Relaxed point defects in Sn5ZrZnO13 (C2/m)

Each is one defect in a periodic cell, named by the atoms that it adds and removes. Nearby atoms may have rearranged, and its site needn't be the most stable one. Unless it was free, the lattice is the bulk crystal's, which may come from another functional.

O in place of one Sn atom (O105Sn39Zn8Zr8, charge -1, atomic moments summing to 0.9 μB), loosely relaxed in r2SCAN:
160
Lattice="-0.4935 -6.4234 6.7623 0.4935 -6.4234 -6.7623 22.7428 -1.6059 0.0767" pbc="T T T"
O 12.698 -8.013 -5.867
Sn 14.722 -8.01 -5.591
Zn 11.684 -6.412 -5.511
O 16.775 -8.019 -5.435
Sn 18.076 -6.416 -5.351
O 19.377 -8.022 -5.265
Sn 21.432 -8.031 -5.115
O 0.74 -6.433 -5.052
Sn 2.048 -8.042 -4.954
O 3.346 -6.439 -4.886
Sn 5.412 -6.446 -4.706
O 7.452 -6.455 -4.498
Zr 8.796 -8.062 -4.432
O 10.149 -6.453 -4.416
O 14.624 -9.587 -4.269
O 14.556 -6.412 -4.278
O 21.323 -9.635 -3.804
O 21.321 -6.426 -3.805
O 5.27 -8.063 -3.426
O 5.242 -4.836 -3.421
O 17.924 -9.616 -3.282
O 17.914 -6.418 -3.284
O 1.862 -8.046 -2.893
O 1.871 -4.825 -2.891
O 9.143 -8.246 -2.455
O 9.155 -4.601 -2.467
O 13.116 -11.255 -2.257
O 12.936 -8 -2.251
O 12.968 -4.797 -2.292
Zr 14.358 -9.603 -2.214
Zr 14.317 -6.41 -2.193
Zr 14.396 -3.205 -2.215
O 15.773 -11.177 -2.117
O 15.712 -7.992 -2.112
O 15.723 -4.83 -2.12
Sn 17.812 -11.224 -1.97
Sn 17.778 -8.017 -1.969
Sn 17.787 -4.816 -1.971
Zn 11.102 -4.666 -1.941
O 19.868 -11.244 -1.826
Zn 11.045 -8.039 -1.793
O 19.854 -8.028 -1.824
O 19.859 -4.817 -1.825
Sn 21.166 -9.635 -1.734
Sn 21.161 -6.424 -1.735
Sn 21.176 -3.22 -1.734
O 22.478 -11.244 -1.643
Sn 1.809 -9.641 -1.571
O 22.465 -8.03 -1.644
Sn 1.784 -6.437 -1.573
O 22.478 -4.824 -1.643
Sn 1.812 -3.229 -1.572
O 3.869 -9.628 -1.411
O 3.795 -6.454 -1.415
O 3.885 -3.249 -1.42
Sn 5.158 -11.249 -1.339
O 6.492 -9.655 -1.332
Sn 5.207 -8.005 -1.331
O 6.43 -6.437 -1.28
Sn 5.184 -4.893 -1.336
O 6.527 -3.27 -1.255
Sn 8.567 -3.172 -1.173
Zn 11.593 -11.23 -1.133
Sn 8.535 -9.621 -1.082
O 10.598 -9.645 -0.772
O 10.609 -3.147 -0.819
O 17.721 -12.837 -0.657
O 17.729 -9.62 -0.651
O 17.719 -6.415 -0.65
O 10.459 -6.269 -0.677
O 17.732 -3.212 -0.651
O 9.024 -6.123 -0.629
O 1.693 -11.251 -0.264
O 1.658 -8.046 -0.26
O 1.671 -4.824 -0.261
O 1.696 -1.623 -0.264
O 14.363 -12.831 -0.128
O 14.323 -9.621 -0.129
O 14.323 -6.399 -0.124
O 14.32 -3.203 -0.128
O 8.714 -4.988 0.126
O 8.396 -11.253 0.218
O 8.406 -1.647 0.212
O 21.025 -12.849 0.334
O 21.019 -9.636 0.335
O 8.375 -8.194 0.289
O 21.017 -6.425 0.336
O 21.023 -3.214 0.335
O 5.033 -11.26 0.727
O 4.983 -4.829 0.739
O 5.03 -1.629 0.724
O 5.01 -8.068 0.751
O 12.2 -11.229 0.921
O 12.221 -7.99 1.076
Zn 11.212 -3.251 1.124
Sn 14.224 -11.229 1.179
Zn 11.187 -9.564 1.171
Sn 14.22 -8.014 1.175
O 12.235 -4.823 1.172
Sn 14.228 -4.798 1.193
O 16.278 -11.235 1.334
O 16.279 -8.028 1.317
O 16.282 -4.8 1.326
Sn 17.581 -9.629 1.414
Zn 11.256 -6.41 1.361
Sn 17.573 -6.418 1.416
Sn 17.587 -3.204 1.415
O 18.882 -11.236 1.5
O 18.878 -8.022 1.515
O 18.88 -4.816 1.513
Sn 20.938 -11.243 1.647
Sn 20.935 -8.03 1.648
Sn 20.937 -4.82 1.648
O 0.242 -9.646 1.718
O 0.243 -6.431 1.723
O 0.243 -3.222 1.716
Sn 1.556 -11.252 1.808
Sn 1.551 -8.041 1.805
Sn 1.556 -4.828 1.807
O 2.845 -9.647 1.887
O 2.85 -6.441 1.89
O 2.847 -3.224 1.889
Sn 4.918 -6.444 2.036
Sn 4.912 -3.239 2.048
Sn 4.906 -9.658 2.058
Zr 8.3 -8.045 2.246
O 6.953 -6.406 2.204
O 6.96 -3.267 2.21
O 9.614 -3.291 2.163
Zr 8.292 -11.255 2.308
O 6.936 -9.681 2.324
O 9.654 -9.641 2.285
O 9.631 -6.443 2.345
Zr 8.327 -4.861 2.4
O 14.125 -9.637 2.485
O 14.215 -6.417 2.496
O 20.833 -9.637 2.959
O 20.835 -6.425 2.961
O 4.795 -8.044 3.372
O 4.777 -4.846 3.36
O 17.43 -9.636 3.48
O 17.418 -6.416 3.483
O 1.401 -8.045 3.877
O 1.401 -4.828 3.878
O 8.199 -7.972 4.367
O 8.228 -4.844 4.402
O 12.635 -7.992 4.49
Zr 13.997 -6.405 4.54
O 15.29 -8.056 4.654
Sn 17.327 -8.029 4.795
O 19.382 -8.03 4.938
Sn 20.689 -6.426 5.029
O 21.989 -8.037 5.121
Sn 1.312 -6.436 5.191
Sn 4.686 -8.06 5.43
O 3.365 -6.446 5.351
O 5.978 -6.437 5.501
Zn 11.113 -7.966 5.601
Sn 8.024 -6.438 5.718
O 10.067 -6.401 5.975

O in place of one Sn atom (O105Sn39Zn8Zr8, charge -3, atomic moments summing to 0.9 μB), loosely relaxed in r2SCAN:
160
Lattice="-0.4935 -6.4234 6.7623 0.4935 -6.4234 -6.7623 22.7428 -1.6059 0.0767" pbc="T T T"
O 12.701 -8.024 -5.893
Sn 14.704 -8.023 -5.643
O 16.766 -8.019 -5.454
Zn 11.594 -6.441 -5.504
Sn 18.079 -6.417 -5.381
O 19.373 -8.029 -5.298
Sn 21.436 -8.015 -5.131
Sn 1.938 -8.075 -4.963
O 3.223 -6.483 -4.988
O 0.723 -6.379 -5.041
O 4.518 -6.91 -4.672
Zr 8.483 -7.983 -4.421
O 10.13 -6.492 -4.358
O 7.512 -6.318 -4.447
Zr 8.787 -4.871 -4.394
O 14.6 -9.63 -4.333
O 14.601 -6.418 -4.332
O 21.314 -9.629 -3.825
O 21.277 -6.416 -3.822
O 17.95 -9.63 -3.318
O 17.957 -6.419 -3.316
O 5.09 -4.657 -3.268
O 5.69 -8.251 -3.199
O 1.804 -8.016 -2.903
O 1.854 -4.817 -2.891
O 13.13 -11.236 -2.267
Zr 14.444 -9.631 -2.262
O 8.71 -8.039 -2.322
O 13.134 -8.026 -2.286
Zr 14.439 -6.417 -2.262
O 8.782 -4.808 -2.302
O 13.128 -4.81 -2.268
Zr 14.444 -3.206 -2.262
O 15.809 -11.237 -2.188
O 15.807 -8.022 -2.178
O 15.807 -4.813 -2.187
Sn 17.839 -11.236 -2.003
Sn 17.837 -8.025 -2.002
Sn 17.838 -4.812 -2.002
O 19.883 -11.23 -1.843
O 19.88 -8.029 -1.845
O 19.88 -4.807 -1.831
O 22.478 -11.238 -1.665
Sn 21.209 -9.627 -1.749
O 22.48 -8.017 -1.66
Sn 21.193 -6.42 -1.75
O 22.475 -4.823 -1.67
Sn 1.825 -9.625 -1.573
Sn 1.834 -6.422 -1.567
Sn 1.821 -3.205 -1.569
O 3.825 -9.593 -1.494
O 3.844 -6.462 -1.386
Sn 5.145 -11.234 -1.263
Sn 5.224 -8.046 -1.296
Zn 11.51 -8.031 -1.278
Sn 5.146 -4.809 -1.317
O 3.8 -3.171 -1.279
O 6.524 -3.247 -1.29
Sn 5.201 -1.619 -1.275
Zn 11.534 -11.257 -1.2
Zn 11.512 -4.798 -1.233
O 6.52 -9.683 -1.071
O 6.484 -6.395 -1.123
Sn 8.527 -9.639 -1.029
Sn 8.511 -6.424 -1.048
Sn 8.517 -3.212 -1.017
O 10.599 -9.635 -0.816
O 10.594 -6.425 -0.828
O 10.586 -3.19 -0.796
O 17.735 -12.841 -0.683
O 17.73 -9.631 -0.684
O 17.733 -6.418 -0.683
O 17.725 -3.207 -0.683
O 1.623 -11.227 -0.26
O 1.607 -8.02 -0.268
O 1.632 -4.819 -0.261
O 1.553 -1.61 -0.264
O 14.381 -12.842 -0.178
O 14.379 -9.636 -0.177
O 14.375 -6.415 -0.177
O 14.382 -3.204 -0.177
O 20.997 -12.836 0.315
O 8.535 -11.242 0.278
O 21.005 -9.627 0.316
O 8.513 -8.021 0.274
O 20.983 -6.422 0.313
O 8.532 -4.833 0.275
O 21.028 -3.208 0.324
O 8.444 -1.605 0.276
O 4.835 -11.102 0.666
O 5.326 -1.784 0.693
O 5.004 -8.027 0.777
O 12.215 -8.034 0.846
O 4.945 -4.83 0.771
O 12.198 -11.259 0.88
O 12.192 -4.798 0.872
Sn 14.209 -11.239 1.119
Sn 14.214 -8.026 1.115
Sn 14.202 -4.81 1.117
Zn 11.151 -9.633 1.224
Zn 11.156 -6.431 1.195
Zn 11.109 -3.184 1.249
O 16.274 -11.237 1.309
O 16.271 -8.026 1.307
O 16.266 -4.815 1.308
Sn 17.582 -9.63 1.381
Sn 17.577 -6.42 1.381
Sn 17.569 -3.204 1.38
O 18.878 -11.233 1.466
O 18.876 -8.025 1.464
O 18.864 -4.807 1.465
Sn 20.936 -11.232 1.633
Sn 20.943 -8.023 1.632
Sn 20.91 -4.821 1.63
O 0.21 -9.614 1.724
O 0.227 -6.403 1.718
O 0.188 -3.263 1.721
Sn 1.588 -11.172 1.813
Sn 1.555 -8.002 1.815
Sn 1.604 -4.821 1.819
O 2.803 -9.572 1.902
O 2.839 -6.426 1.906
O 2.803 -3.175 1.913
Sn 4.939 -9.743 2.089
Sn 4.961 -6.429 2.095
Sn 4.919 -3.14 2.096
O 6.993 -3.368 2.246
O 7.006 -9.619 2.275
O 7.014 -6.424 2.273
O 9.711 -9.609 2.414
O 14.097 -9.632 2.427
Zr 8.325 -8.05 2.367
O 9.724 -6.452 2.408
O 14.093 -6.419 2.425
Zr 8.399 -4.803 2.373
O 9.642 -3.169 2.401
O 20.794 -9.625 2.943
O 20.772 -6.422 2.942
O 17.46 -9.631 3.446
O 4.785 -8.029 3.401
O 17.463 -6.42 3.446
O 4.736 -4.832 3.4
O 1.327 -8.018 3.882
O 1.348 -4.82 3.88
O 8.244 -8.023 4.45
O 12.641 -8.023 4.487
Zr 13.95 -6.417 4.499
O 8.266 -4.829 4.452
O 15.315 -8.023 4.575
Sn 17.346 -8.025 4.761
O 19.387 -8.028 4.936
Sn 20.716 -9.629 5.015
Sn 20.703 -6.418 5.014
O 21.982 -8.016 5.102
Sn 1.332 -6.422 5.21
O 3.341 -6.456 5.37
Zn 11.048 -8.018 5.545
O 5.995 -6.404 5.479
Sn 8.007 -6.423 5.745
O 10.085 -6.431 5.966

O in place of one Sn atom (O105Sn39Zn8Zr8, charge +1, atomic moments summing to 0.7 μB), loosely relaxed in r2SCAN:
160
Lattice="-0.4935 -6.4234 6.7623 0.4935 -6.4234 -6.7623 22.7428 -1.6059 0.0767" pbc="T T T"
O 12.695 -8.005 -5.893
Sn 14.731 -8.014 -5.647
O 16.766 -8.025 -5.455
Zn 11.67 -6.411 -5.495
Sn 18.08 -6.416 -5.378
O 19.377 -8.021 -5.296
Sn 21.434 -8.031 -5.126
Sn 2.046 -8.043 -4.953
O 0.746 -6.435 -5.041
Sn 2.041 -4.828 -4.953
O 3.35 -6.437 -4.85
Sn 5.396 -6.446 -4.717
O 7.434 -6.444 -4.534
O 10.115 -6.431 -4.419
Zr 8.758 -4.842 -4.408
O 14.53 -9.618 -4.349
Zr 8.785 -8.044 -4.344
O 14.552 -6.414 -4.342
O 21.323 -9.638 -3.815
O 21.325 -6.425 -3.814
O 5.351 -8.046 -3.381
O 5.322 -4.852 -3.375
O 17.939 -9.626 -3.313
O 17.927 -6.42 -3.313
O 1.901 -8.043 -2.883
O 1.903 -4.827 -2.882
O 8.753 -8.224 -2.415
O 8.728 -4.616 -2.438
O 13.083 -11.248 -2.321
Zr 14.393 -9.618 -2.277
Zr 14.435 -6.416 -2.27
O 13.085 -4.811 -2.283
O 15.764 -11.213 -2.211
O 13.038 -7.991 -2.242
O 15.753 -8.031 -2.194
O 15.768 -4.803 -2.204
Sn 17.816 -11.231 -2.003
Sn 17.81 -8.024 -2.002
Sn 17.819 -4.812 -2.003
O 19.866 -11.243 -1.832
O 19.863 -8.028 -1.832
O 19.868 -4.817 -1.834
O 22.468 -11.242 -1.653
Sn 21.162 -9.636 -1.746
O 22.47 -8.033 -1.652
Sn 21.165 -6.426 -1.745
O 22.471 -4.824 -1.651
Sn 21.172 -3.214 -1.745
Sn 1.768 -9.651 -1.574
Sn 1.773 -6.436 -1.575
Sn 1.773 -3.219 -1.574
O 3.828 -9.678 -1.425
O 3.846 -6.45 -1.437
O 3.839 -3.206 -1.431
Sn 5.142 -11.268 -1.322
Sn 5.094 -8.088 -1.338
Sn 5.091 -4.811 -1.34
Zn 11.573 -11.257 -1.175
O 6.443 -9.654 -1.231
Zn 11.449 -8.026 -1.186
O 6.458 -3.251 -1.192
Sn 8.501 -9.652 -1.09
O 6.484 -6.454 -1.134
Zn 11.631 -4.695 -1.113
Sn 8.513 -3.18 -1.103
O 10.559 -9.668 -0.805
O 10.557 -3.16 -0.794
O 17.692 -12.838 -0.687
O 17.697 -9.627 -0.683
O 17.694 -6.418 -0.685
O 10.451 -6.277 -0.683
O 9.079 -6.048 -0.689
O 17.699 -3.207 -0.684
O 1.694 -11.253 -0.258
O 1.707 -8.042 -0.261
O 1.715 -4.828 -0.261
O 1.698 -1.617 -0.259
O 14.339 -12.833 -0.188
O 14.316 -9.632 -0.193
O 14.359 -6.397 -0.182
O 14.324 -3.198 -0.193
O 8.379 -11.226 0.239
O 8.779 -5.006 0.165
O 21.035 -12.848 0.325
O 21.032 -9.637 0.325
O 21.032 -6.425 0.325
O 21.035 -3.214 0.325
O 8.395 -1.666 0.258
O 8.61 -8.209 0.355
O 4.998 -11.255 0.747
O 5.02 -8.032 0.724
O 5.003 -4.863 0.714
O 4.999 -1.632 0.744
O 12.158 -7.967 0.819
O 12.196 -11.238 0.875
O 12.19 -4.816 0.885
Sn 14.229 -11.231 1.122
Sn 14.222 -8.018 1.085
Sn 14.246 -4.796 1.115
Zn 11.198 -9.619 1.207
O 16.265 -11.231 1.312
O 16.257 -8.017 1.318
O 16.27 -4.811 1.329
Zn 11.209 -3.175 1.266
Sn 17.583 -9.627 1.386
Sn 17.59 -6.419 1.385
Sn 17.595 -3.204 1.386
O 18.877 -11.235 1.469
O 18.878 -8.026 1.47
O 18.881 -4.814 1.468
Sn 20.935 -11.243 1.636
Sn 20.938 -8.031 1.636
Sn 20.94 -4.82 1.636
O 0.251 -9.644 1.716
O 0.251 -6.43 1.708
Zn 11.424 -6.405 1.69
O 0.256 -3.223 1.715
Sn 1.545 -8.039 1.809
Sn 1.554 -4.828 1.81
O 2.861 -9.645 1.909
O 2.858 -6.439 1.905
O 2.873 -3.227 1.908
Sn 4.932 -3.242 2.046
Sn 4.909 -9.651 2.058
Sn 4.907 -6.442 2.057
O 6.98 -6.419 2.136
O 6.979 -3.313 2.14
O 6.933 -9.62 2.249
O 9.623 -9.588 2.253
O 9.642 -3.281 2.292
O 14.028 -9.608 2.402
Zr 8.271 -8.02 2.399
O 9.691 -6.451 2.45
O 13.93 -6.418 2.398
Zr 8.351 -4.848 2.428
O 20.832 -9.637 2.948
O 20.83 -6.425 2.948
O 17.442 -9.629 3.45
O 4.826 -8.041 3.375
O 17.435 -6.417 3.449
O 4.824 -4.841 3.367
O 1.393 -8.038 3.878
O 1.394 -4.831 3.877
O 8.152 -7.977 4.43
O 8.158 -4.887 4.415
Zr 13.948 -9.618 4.477
O 12.603 -8.009 4.456
Zr 13.966 -6.409 4.503
O 15.285 -8.019 4.555
Sn 17.333 -8.024 4.762
O 19.378 -8.03 4.931
Sn 20.677 -6.426 5.018
O 21.981 -8.033 5.112
Sn 1.289 -6.435 5.19
O 3.353 -6.443 5.345
Sn 4.655 -8.042 5.444
O 5.964 -6.442 5.538
Zn 11.084 -7.984 5.584
Sn 8.004 -6.439 5.801
O 10.046 -6.415 5.982

Zn in place of one O atom (O103Sn40Zn9Zr8, charge +2), loosely relaxed in r2SCAN:
160
Lattice="-0.4935 -6.4234 6.7623 0.4935 -6.4234 -6.7623 22.7428 -1.6059 0.0767" pbc="T T T"
O 12.649 -8.052 -5.873
Sn 14.69 -8.037 -5.606
O 16.728 -8.042 -5.472
Zn 11.682 -6.421 -5.51
Sn 18.047 -6.422 -5.381
O 19.35 -8.017 -5.31
Sn 21.425 -8.028 -5.141
O 0.746 -6.427 -5.062
Sn 2.05 -8.033 -4.98
O 3.364 -6.424 -4.907
Sn 5.405 -6.426 -4.728
Zr 8.801 -8.034 -4.489
O 7.468 -6.427 -4.472
O 10.15 -6.422 -4.393
O 14.525 -9.636 -4.32
O 14.511 -6.421 -4.323
O 21.308 -9.635 -3.832
O 21.315 -6.423 -3.834
O 5.31 -8.037 -3.417
O 5.312 -4.815 -3.417
O 17.904 -9.625 -3.315
O 17.837 -6.422 -3.318
O 1.927 -8.032 -2.906
O 1.924 -4.817 -2.907
O 13.061 -11.407 -2.401
Zr 14.3 -9.617 -2.264
O 8.96 -7.997 -2.344
O 12.954 -8.012 -2.337
O 8.961 -4.855 -2.345
O 12.953 -4.829 -2.342
Zr 14.3 -3.226 -2.263
O 15.671 -8.048 -2.157
Zr 14.361 -6.421 -2.246
O 15.671 -4.792 -2.159
O 15.765 -11.104 -2.107
Sn 17.845 -11.215 -1.993
Sn 17.771 -8.027 -2.001
Sn 17.772 -4.817 -2.002
O 19.876 -11.258 -1.852
O 19.842 -8.023 -1.859
O 19.843 -4.822 -1.858
Sn 21.164 -9.625 -1.762
Sn 21.154 -6.422 -1.763
O 22.484 -11.226 -1.67
O 22.471 -8.025 -1.671
Zn 11.144 -7.863 -1.702
Zn 11.135 -4.974 -1.73
O 22.473 -4.824 -1.671
Sn 1.799 -9.638 -1.597
Sn 1.787 -6.424 -1.599
Sn 1.791 -3.211 -1.598
Sn 5.186 -11.247 -1.351
O 3.879 -9.656 -1.425
Sn 5.133 -8.042 -1.358
O 3.866 -6.426 -1.431
Sn 5.131 -4.809 -1.358
O 3.875 -3.198 -1.425
O 6.527 -9.616 -1.304
O 6.475 -6.425 -1.332
O 6.526 -3.235 -1.301
Zn 11.621 -11.212 -1.127
Sn 8.561 -9.65 -1.07
Sn 8.448 -6.426 -1.067
Sn 8.559 -3.202 -1.069
O 10.621 -9.552 -0.824
O 10.619 -3.296 -0.826
O 17.589 -12.846 -0.707
O 17.728 -9.62 -0.678
O 17.647 -6.421 -0.691
O 17.726 -3.224 -0.679
O 1.704 -11.244 -0.288
O 1.72 -8.031 -0.288
O 1.717 -4.818 -0.288
O 1.713 -1.609 -0.286
O 14.151 -9.613 -0.173
O 14.209 -6.419 -0.155
O 14.149 -3.229 -0.173
O 14.307 -12.844 -0.147
O 8.444 -11.249 0.218
O 8.442 -8.021 0.213
O 8.447 -4.833 0.213
O 8.449 -1.603 0.22
O 21.034 -12.847 0.307
O 21.006 -9.633 0.308
O 21.011 -6.425 0.31
O 21.009 -3.215 0.31
Zn 11.07 -6.413 0.381
O 5.105 -11.24 0.723
O 5.084 -8.029 0.713
O 5.085 -4.824 0.714
O 5.099 -1.612 0.722
O 12.158 -11.216 0.891
Sn 14.197 -11.227 1.158
Zn 11.224 -9.534 1.199
Sn 14.182 -8.015 1.152
Sn 14.18 -4.826 1.155
Zn 11.224 -3.31 1.199
O 16.236 -11.223 1.292
O 16.229 -8.041 1.273
O 12.116 -7.837 1.296
O 12.116 -5.005 1.306
O 16.228 -4.803 1.274
Sn 17.579 -9.629 1.385
Sn 17.542 -6.422 1.386
Sn 17.577 -3.214 1.385
O 18.857 -11.251 1.452
O 18.853 -8.011 1.503
O 18.852 -4.833 1.503
Sn 20.934 -11.242 1.621
Sn 20.933 -8.028 1.624
Sn 20.932 -4.821 1.624
O 0.255 -9.631 1.696
O 0.257 -6.427 1.69
O 0.254 -3.214 1.694
Sn 1.553 -11.24 1.782
Sn 1.565 -8.028 1.782
Sn 1.561 -4.821 1.783
O 2.877 -9.638 1.858
O 2.883 -6.424 1.865
O 2.877 -3.216 1.864
Sn 4.924 -9.632 2.035
Sn 4.94 -6.427 2.033
Sn 4.924 -3.22 2.035
O 7.033 -6.427 2.227
Zr 8.299 -11.239 2.27
O 9.66 -9.659 2.316
O 6.996 -9.621 2.264
Zr 8.365 -8.036 2.323
O 9.813 -6.426 2.261
Zr 8.361 -4.814 2.323
O 6.997 -3.227 2.263
O 9.66 -3.195 2.316
O 14.027 -9.625 2.442
O 14.155 -6.423 2.514
O 20.815 -9.637 2.93
Zn 11.822 -6.432 2.906
O 20.842 -6.425 2.937
O 4.837 -8.027 3.347
O 4.84 -4.826 3.346
O 17.411 -9.643 3.447
O 17.287 -6.423 3.462
O 1.434 -8.032 3.855
O 1.425 -4.821 3.856
O 8.284 -8.038 4.388
O 12.564 -7.857 4.358
O 8.281 -4.815 4.387
Zr 14.259 -6.418 4.616
O 15.269 -8.16 4.657
Sn 17.353 -8.053 4.769
O 19.384 -8.014 4.913
Sn 20.676 -9.645 5.001
Sn 20.72 -6.425 5.004
O 21.996 -8.044 5.091
Sn 1.318 -6.428 5.167
O 3.396 -6.425 5.345
Sn 4.688 -8.03 5.411
O 6.031 -6.428 5.477
Zn 11.121 -8.059 5.633
Sn 8.07 -6.426 5.67
O 10.1 -6.422 5.933

Zn in place of one O atom (O103Sn40Zn9Zr8, charge +4), loosely relaxed in r2SCAN:
160
Lattice="-0.4935 -6.4234 6.7623 0.4935 -6.4234 -6.7623 22.7428 -1.6059 0.0767" pbc="T T T"
Sn 14.702 -8.042 -5.414
O 16.719 -8.027 -5.434
Sn 18.053 -6.42 -5.298
O 19.324 -8.017 -5.166
O 12.596 -7.852 -5.172
Sn 21.396 -8.027 -5.099
O 0.719 -6.426 -5.061
Sn 1.991 -8.029 -4.969
O 3.345 -6.423 -4.872
Sn 5.362 -6.425 -4.74
O 7.527 -6.426 -4.585
Zr 8.402 -8.241 -4.538
O 14.547 -9.663 -4.187
O 14.706 -6.422 -4.09
O 21.3 -9.639 -3.793
O 21.341 -6.422 -3.784
Zn 12.577 -6.421 -3.601
O 5.475 -8.058 -3.448
O 5.479 -4.793 -3.447
O 17.898 -9.659 -3.253
O 17.733 -6.421 -3.223
O 1.916 -8.035 -2.898
O 1.905 -4.816 -2.897
O 8.628 -8.092 -2.503
O 8.627 -4.757 -2.504
O 12.958 -11.25 -2.326
O 13.191 -7.848 -2.212
O 13.195 -4.993 -2.213
Zr 14.313 -9.643 -2.13
Zr 14.313 -3.197 -2.131
O 15.667 -11.263 -2.027
Zn 11.084 -11.146 -2.013
O 15.821 -8.23 -2.008
O 15.822 -4.613 -2.008
Sn 17.79 -11.249 -1.924
Sn 17.889 -8.071 -1.927
Zr 14.963 -6.422 -1.943
Sn 17.889 -4.77 -1.927
O 19.853 -11.244 -1.819
O 19.895 -8.003 -1.803
O 19.894 -4.841 -1.801
Sn 21.182 -9.648 -1.719
Sn 21.246 -6.423 -1.716
Sn 21.179 -3.195 -1.719
O 22.482 -11.249 -1.625
Sn 1.8 -9.636 -1.581
O 22.503 -8.049 -1.63
Sn 1.825 -6.428 -1.586
O 22.499 -4.794 -1.63
Sn 1.815 -3.21 -1.581
O 3.916 -6.423 -1.541
O 10.632 -6.422 -1.545
Sn 5.167 -11.239 -1.359
O 3.902 -9.629 -1.443
Sn 5.194 -8.027 -1.368
Sn 5.2 -4.824 -1.367
O 3.908 -3.222 -1.442
O 6.54 -9.651 -1.254
O 6.541 -6.427 -1.28
Sn 8.601 -6.423 -1.272
O 6.542 -3.197 -1.254
Sn 8.571 -9.615 -1.089
Sn 8.573 -3.235 -1.088
Zn 11.63 -7.963 -1.004
Zn 11.633 -4.882 -1.008
O 10.631 -9.662 -0.826
O 10.631 -3.188 -0.821
O 17.441 -6.42 -0.673
O 17.673 -12.844 -0.607
O 17.745 -9.658 -0.603
O 17.744 -3.183 -0.604
O 1.738 -11.239 -0.263
O 1.75 -8.029 -0.27
O 1.735 -4.821 -0.275
O 1.742 -1.606 -0.264
O 13.929 -12.847 -0.008
O 14.099 -9.704 -0.043
O 14.316 -6.422 -0.016
O 14.099 -3.141 -0.044
O 8.605 -7.952 0.143
O 8.604 -4.897 0.145
O 8.48 -11.272 0.223
O 8.481 -1.579 0.224
Zn 11.818 -12.848 0.31
O 20.975 -9.635 0.347
O 21.01 -6.423 0.341
O 20.981 -3.207 0.349
O 20.982 -12.845 0.355
O 5.188 -11.229 0.741
O 4.997 -8.005 0.691
O 5.001 -4.845 0.691
O 5.188 -1.622 0.74
O 12.101 -8.059 0.976
O 12.101 -4.79 0.975
Zn 11.137 -9.791 1.179
Sn 14.17 -8.062 1.239
Sn 14.169 -4.783 1.238
Zn 11.139 -3.058 1.185
Sn 14.209 -11.227 1.348
O 16.226 -11.238 1.328
O 16.196 -8.046 1.38
Sn 17.514 -6.421 1.444
O 16.195 -4.797 1.379
Sn 17.576 -9.63 1.452
O 18.824 -7.997 1.481
O 18.825 -4.843 1.48
Sn 17.573 -3.213 1.452
O 12.103 -11.419 1.588
O 18.835 -11.249 1.596
Sn 20.912 -11.237 1.665
O 0.228 -9.621 1.705
Sn 20.901 -8.024 1.656
O 0.221 -6.427 1.709
Sn 20.903 -4.821 1.656
O 0.224 -3.22 1.706
Sn 1.495 -11.242 1.795
Sn 1.524 -8.015 1.796
Sn 1.516 -4.83 1.794
O 2.816 -9.653 1.884
O 2.848 -6.421 1.882
Zn 11.629 -6.425 1.92
O 2.815 -3.199 1.874
Sn 4.807 -9.589 2.004
Sn 4.908 -6.425 2.026
Sn 4.807 -3.261 2.003
Zr 7.907 -11.033 2.223
O 6.879 -9.387 2.152
Zr 8.402 -7.97 2.204
O 7.022 -6.426 2.215
Zr 8.402 -4.881 2.205
O 6.879 -3.463 2.152
O 9.524 -9.713 2.266
O 9.525 -3.139 2.269
O 9.791 -6.425 2.476
O 13.767 -6.422 2.513
O 14.054 -9.606 2.575
O 20.799 -9.626 2.971
O 20.807 -6.422 2.966
O 4.786 -8.016 3.343
O 4.787 -4.833 3.342
O 17.405 -9.606 3.511
O 17.313 -6.42 3.509
O 1.441 -8.025 3.875
O 1.434 -4.819 3.874
O 8.446 -8.059 4.359
O 12.464 -8.017 4.437
O 8.445 -4.792 4.359
Zr 13.873 -6.421 4.632
O 15.174 -8.002 4.736
Zn 10.591 -8.131 4.75
Sn 17.296 -8.014 4.838
O 19.358 -8.021 4.947
Sn 20.669 -6.422 5.042
O 21.988 -8.019 5.138
Sn 1.306 -6.422 5.185
Sn 4.676 -8.032 5.403
O 3.399 -6.424 5.411
O 6.038 -6.424 5.409
Sn 8.039 -6.426 5.666
O 10.125 -6.426 5.655
